Relaxed structures: P4/mmm FePt(101) on P42/mnm TiO2(101)

2 cells of FePt(101) on 1 of TiO2(101), with [10-1] along [010]; the film is strained by +0.1% and −0.4% in the plane and +0.2% along its normal. The learned potential PET-MAD placed the film on the substrate, for up to three pairs of terminations. DFT then relaxed up to 6 Å on each side of the interface, with the rest of the substrate held and the rest of the film rigid, and the same atoms of each slab alone.

The interface (12 Fe, 32 O, 12 Pt and 16 Ti atoms), relaxed in r2SCAN+rVV10:
72
Lattice="4.5875 0 0 0 5.4581 0 0 0 44.8" pbc="T T F"
O 0.961 1.795 6.594
O 1.33 4.523 6.595
Ti 0.228 0.342 7.399
Ti 2.066 3.07 7.399
O 3.197 1.435 8.039
O 3.683 4.165 8.04
O 0.923 0.213 9.072
O 1.37 2.943 9.072
Ti 4.48 4.089 9.75
Ti 2.401 1.361 9.752
O 3.674 2.569 10.541
O 3.206 5.298 10.541
O 1.404 1.347 11.509
O 0.891 4.076 11.511
Ti 0 2.554 12.277
Ti 2.294 5.283 12.277
O 3.689 0.998 13.034
O 3.192 3.727 13.034
O 0.898 2.507 14.007
O 1.396 5.237 14.007
Ti 0 0.952 14.763
Ti 2.294 3.681 14.763
O 3.192 2.125 15.519
O 3.689 4.854 15.519
O 0.898 0.905 16.492
O 1.396 3.634 16.492
Ti 2.294 2.078 17.249
Ti 0 4.807 17.249
O 3.192 0.522 18.005
O 3.689 3.251 18.005
O 1.396 2.032 18.978
O 0.898 4.761 18.978
Ti 2.294 0.476 19.734
Ti 0 3.205 19.734
O 3.692 1.651 20.493
O 3.189 4.38 20.491
O 1.399 0.435 21.467
O 0.897 3.163 21.466
Ti 0.013 1.604 22.215
Ti 2.276 4.332 22.215
O 3.701 0.036 22.962
O 3.18 2.764 22.96
O 0.91 1.573 23.942
O 1.392 4.304 23.945
Ti 4.574 5.362 24.649
Ti 2.307 2.632 24.653
O 3.301 1.234 25.33
O 3.587 3.963 25.328
Fe 3.434 1.281 27.21
Fe 3.453 4.016 27.208
Pt 1.154 2.658 27.527
Pt 1.145 5.387 27.525
Pt 3.509 2.649 29.465
Pt 3.483 5.379 29.465
Fe 1.174 1.282 29.721
Fe 1.175 4.022 29.72
Fe 4.254 1.286 31.722
Fe 4.254 4.015 31.724
Pt 1.988 2.651 31.796
Pt 1.984 5.38 31.801
Fe 2.651 1.286 33.969
Pt 0.357 2.65 33.969
Fe 2.651 4.015 33.969
Pt 0.357 5.379 33.969
Fe 1.041 1.286 36.169
Pt 3.334 2.65 36.169
Fe 1.041 4.015 36.169
Pt 3.334 5.379 36.169
Fe 4.019 1.286 38.37
Pt 1.725 2.65 38.37
Fe 4.019 4.015 38.37
Pt 1.725 5.379 38.37

The strained slab of P4/mmm FePt(101) alone (12 Fe and 12 Pt atoms), relaxed in r2SCAN+rVV10:
24
Lattice="4.5875 0 0 0 5.4581 0 0 0 25.6" pbc="T T F"
Fe 3.872 1.354 7.18
Fe 3.872 4.083 7.18
Pt 1.596 2.719 7.459
Pt 1.596 5.448 7.459
Pt 3.993 2.719 9.403
Pt 3.993 5.448 9.403
Fe 1.679 1.354 9.647
Fe 1.679 4.083 9.647
Fe 0.192 1.354 11.652
Pt 2.505 2.719 11.734
Fe 0.192 4.083 11.652
Pt 2.505 5.448 11.734
Fe 3.158 1.354 13.9
Pt 0.864 2.719 13.9
Fe 3.158 4.083 13.9
Pt 0.864 5.448 13.9
Fe 1.548 1.354 16.101
Pt 3.841 2.719 16.101
Fe 1.548 4.083 16.101
Pt 3.841 5.448 16.101
Fe 4.526 1.354 18.302
Pt 2.232 2.719 18.302
Fe 4.526 4.083 18.302
Pt 2.232 5.448 18.302
